Relaxed surfaces of BaSn2Sb2 (R-3m)

Miller indices refer to the conventional cell with roughly a = 4.6 Å, c = 28.9 Å. A slab's termination, or an adsorbate's site, needn't be the most stable one. Unless it was free, the lattice is the bulk crystal's, which may come from another functional.

A (0001) slab (2 Ba, 4 Sb and 4 Sn atoms), relaxed in r2SCAN:
10
Lattice="4.5664 0 0 -2.2832 3.9546 0 0 0 32.8197" pbc="T T F"
Sn 0 0 7.887
Sb 2.283 1.318 9.325
Ba 0 2.636 11.607
Sb 0 0 13.9
Sn 2.283 1.318 15.313
Sn 0 2.636 17.507
Sb 0 0 18.92
Ba 2.283 1.318 21.213
Sb 0 2.636 23.494
Sn 0 0 24.932

A (0 1 -1 11) slab (6 Ba, 12 Sb and 12 Sn atoms), relaxed in r2SCAN:
30
Lattice="4.5664 0 0 2.2832 17.3942 0 0 0 29.988" pbc="T T F"
Sn 4.566 3.394 7.931
Sb 2.283 5.225 8.382
Ba 4.566 7.474 9.415
Sn 4.566 17.327 10.078
Sb 4.566 1.797 10.545
Sb 2.283 9.78 10.785
Ba 2.283 4.121 11.615
Sn 4.566 11.416 11.641
Sn 2.283 14.044 12.216
Sb 4.566 15.92 12.722
Sb 4.566 6.548 12.871
Sn 2.283 8.375 13.379
Ba 4.566 0.864 13.867
Sn 4.566 10.815 14.576
Sb 2.283 12.679 14.874
Sb 2.283 3.24 15.114
Sn 4.566 5.104 15.412
Ba 4.566 15.055 16.121
Sn 2.283 7.544 16.609
Sb 4.566 9.371 17.117
Sb 0 0 17.266
Sn 2.283 1.876 17.772
Sn 4.566 4.503 18.347
Ba 2.283 11.798 18.373
Sb 2.283 6.139 19.203
Sb 4.566 14.122 19.443
Sn 2.283 15.987 19.91
Ba 4.566 8.445 20.573
Sb 2.283 10.695 21.606
Sn 4.566 12.525 22.057

A (01-18) slab (6 Ba, 12 Sb and 12 Sn atoms), relaxed in r2SCAN:
30
Lattice="4.5664 0 0 0 14.2658 0 0 0 31.0446" pbc="T T F"
Sn 0 4.138 7.899
Sb 2.283 6.015 8.044
Ba 0 8.402 8.788
Sb 2.283 10.877 9.744
Sn 0 12.62 10.333
Sn 2.283 1.039 10.533
Sb 0 2.955 10.735
Ba 2.283 5.43 11.401
Sb 0 7.947 12.329
Sn 2.283 9.832 12.512
Sn 0 12.394 13.328
Sb 2.283 0.038 13.367
Ba 0 2.561 14.16
Sb 2.283 5.114 14.974
Sn 0 7.031 15.147
Sn 2.283 9.457 15.898
Sb 0 11.374 16.071
Ba 2.283 13.926 16.885
Sb 0 2.183 17.678
Sn 2.283 4.094 17.716
Sn 0 6.656 18.533
Sb 2.283 8.541 18.716
Ba 0 11.057 19.643
Sb 2.283 13.533 20.31
Sn 0 1.183 20.512
Sn 2.283 3.868 20.712
Sb 0 5.61 21.301
Ba 2.283 8.086 22.257
Sb 0 10.472 23.001
Sn 2.283 12.349 23.146
